Relaxed surfaces of CaMg4Sn2 (R-3m)

Miller indices refer to the conventional cell with roughly a = 4.8 Å, c = 25.8 Å. A slab's termination, or an adsorbate's site, needn't be the most stable one. Unless it was free, the lattice is the bulk crystal's, which may come from another functional.

A (10-17) slab (3 Ca, 12 Mg and 6 Sn atoms), relaxed in RPBE with the first 7 atoms held:
21
Lattice="5.0254 0 0 -2.5127 13.1374 0 0 0 21.5007" pbc="T T F"
Sn 0 1.951 10.271
Mg 2.513 3.535 10.628
Mg 2.513 7.217 10.715
Mg 0 5.282 10.786
Ca 0 12.818 10.75
Mg 0 8.965 10.872
Sn 2.513 10.548 11.23
Sn 0.01 11.91 7.473
Mg 2.524 1.914 7.854
Mg 0.013 3.829 7.865
Mg 2.526 5.491 8.055
Ca 2.52 9.714 8.056
Mg -2.504 13.117 8.085
Sn 0.012 7.169 8.426
Sn 2.501 5.331 13.075
Ca -0.008 2.785 13.444
Mg -0.014 7.008 13.445
Mg 2.504 12.52 13.416
Mg 2.499 8.67 13.636
Mg -0.011 10.585 13.646
Sn 2.503 0.589 14.027

A (10-17) slab with N added as an adsorbate (3 Ca, 12 Mg, 1 N and 6 Sn atoms), relaxed in RPBE with the first 12 atoms held:
22
Lattice="5.0254 0 0 -2.5127 13.1374 0 0 0 21.5007" pbc="T T F"
Sn 0.01 11.91 6.223
Mg 2.524 1.914 6.604
Mg 0.013 3.829 6.615
Mg 2.526 5.491 6.805
Ca 2.52 9.714 6.806
Mg -2.504 13.117 6.835
Sn 0.012 7.169 7.176
Sn 0 1.951 9.021
Mg 2.513 3.535 9.378
Mg 0 5.282 9.536
Mg 2.513 7.217 9.465
Ca 0 12.818 9.5
Sn 2.55 10.541 9.912
Mg 0.004 9.007 10.143
Sn 2.46 5.278 11.806
Mg 2.447 12.58 12.056
Ca -0.057 2.811 12.194
Mg 2.289 8.692 12.235
N 0.158 8.742 12.296
Mg -0.091 6.756 12.371
Mg -0.124 10.742 12.564
Sn 2.45 0.609 12.814

A (10-17) slab (3 Ca, 12 Mg and 6 Sn atoms), relaxed in RPBE with the first 12 atoms held:
21
Lattice="5.0254 0 0 -2.5127 13.1374 0 0 0 21.5007" pbc="T T F"
Sn 0.01 11.91 6.223
Mg 2.524 1.914 6.604
Mg 0.013 3.829 6.615
Mg 2.526 5.491 6.805
Ca 2.52 9.714 6.806
Mg -2.504 13.117 6.835
Sn 0.012 7.169 7.176
Sn 0 1.951 9.021
Mg 2.513 3.535 9.378
Mg 0 5.282 9.536
Mg 2.513 7.217 9.465
Ca 0 12.818 9.5
Mg -0.004 9.176 9.365
Sn 2.505 10.547 9.975
Sn 2.518 5.378 11.801
Mg 0.003 7.113 12.044
Ca -0.013 2.774 12.17
Mg 2.5 12.467 12.225
Mg -0.004 10.544 12.309
Mg 2.511 8.699 12.431
Sn 2.494 0.591 12.744

A (0001) slab (1 Ca, 4 Mg and 2 Sn atoms), relaxed in RPBE with the first 3 atoms held:
7
Lattice="5.0254 0 0 -2.5127 4.3521 0 0 0 21.5441" pbc="T T F"
Mg 2.513 1.451 9.225
Mg 0 0 10.508
Mg 0 2.901 11.495
Sn 0 0 7.558
Mg 0 2.901 8.202
Sn 2.513 1.451 12.438
Ca 0 0 13.909

A (0001) slab (1 Ca, 4 Mg and 2 Sn atoms), relaxed in RPBE with the first 4 atoms held:
7
Lattice="5.0254 0 0 -2.5127 4.3521 0 0 0 21.5441" pbc="T T F"
Sn 0 0 6.308
Mg 0 2.901 6.952
Mg 2.513 1.451 7.975
Mg 0 0 9.258
Mg 0 2.901 10.392
Sn 2.513 1.451 11.214
Ca 0 0 12.693

A (0001) slab with N added as an adsorbate (1 Ca, 4 Mg, 1 N and 2 Sn atoms), relaxed in RPBE with the first 4 atoms held:
8
Lattice="5.0254 0 0 -2.5127 4.3521 0 0 0 21.5441" pbc="T T F"
Sn 0 0 6.308
Mg 0 2.901 6.952
Mg 2.513 1.451 7.975
Mg 0 0 9.258
Sn 2.392 1.521 11.016
Mg -0.094 2.955 10.989
N 1.041 2.3 12.613
Ca 4.872 0.088 12.781

A (0001) slab with N added as an adsorbate (1 Ca, 4 Mg, 1 N and 2 Sn atoms), relaxed in RPBE with the first 3 atoms held:
8
Lattice="5.0254 0 0 -2.5127 4.3521 0 0 0 21.5441" pbc="T T F"
Ca 0 0 6.385
Sn 2.513 1.451 7.856
Mg 0 2.901 8.799
Mg 2.276 4.259 9.668
N 0.89 3.182 10.725
Mg 1.973 1.368 11.028
Mg -0.589 2.789 12.089
Sn 1.895 4.257 12.645

A (0001) slab (1 Ca, 4 Mg and 2 Sn atoms), relaxed in RPBE with the first 3 atoms held:
7
Lattice="5.0254 0 0 -2.5127 4.3521 0 0 0 21.5441" pbc="T T F"
Ca 0 0 6.385
Sn 2.513 1.451 7.856
Mg 0 2.901 8.799
Mg 2.508 4.351 9.744
Mg 2.5 1.449 11.136
Mg -0.015 2.9 12.109
Sn 2.497 4.349 12.692
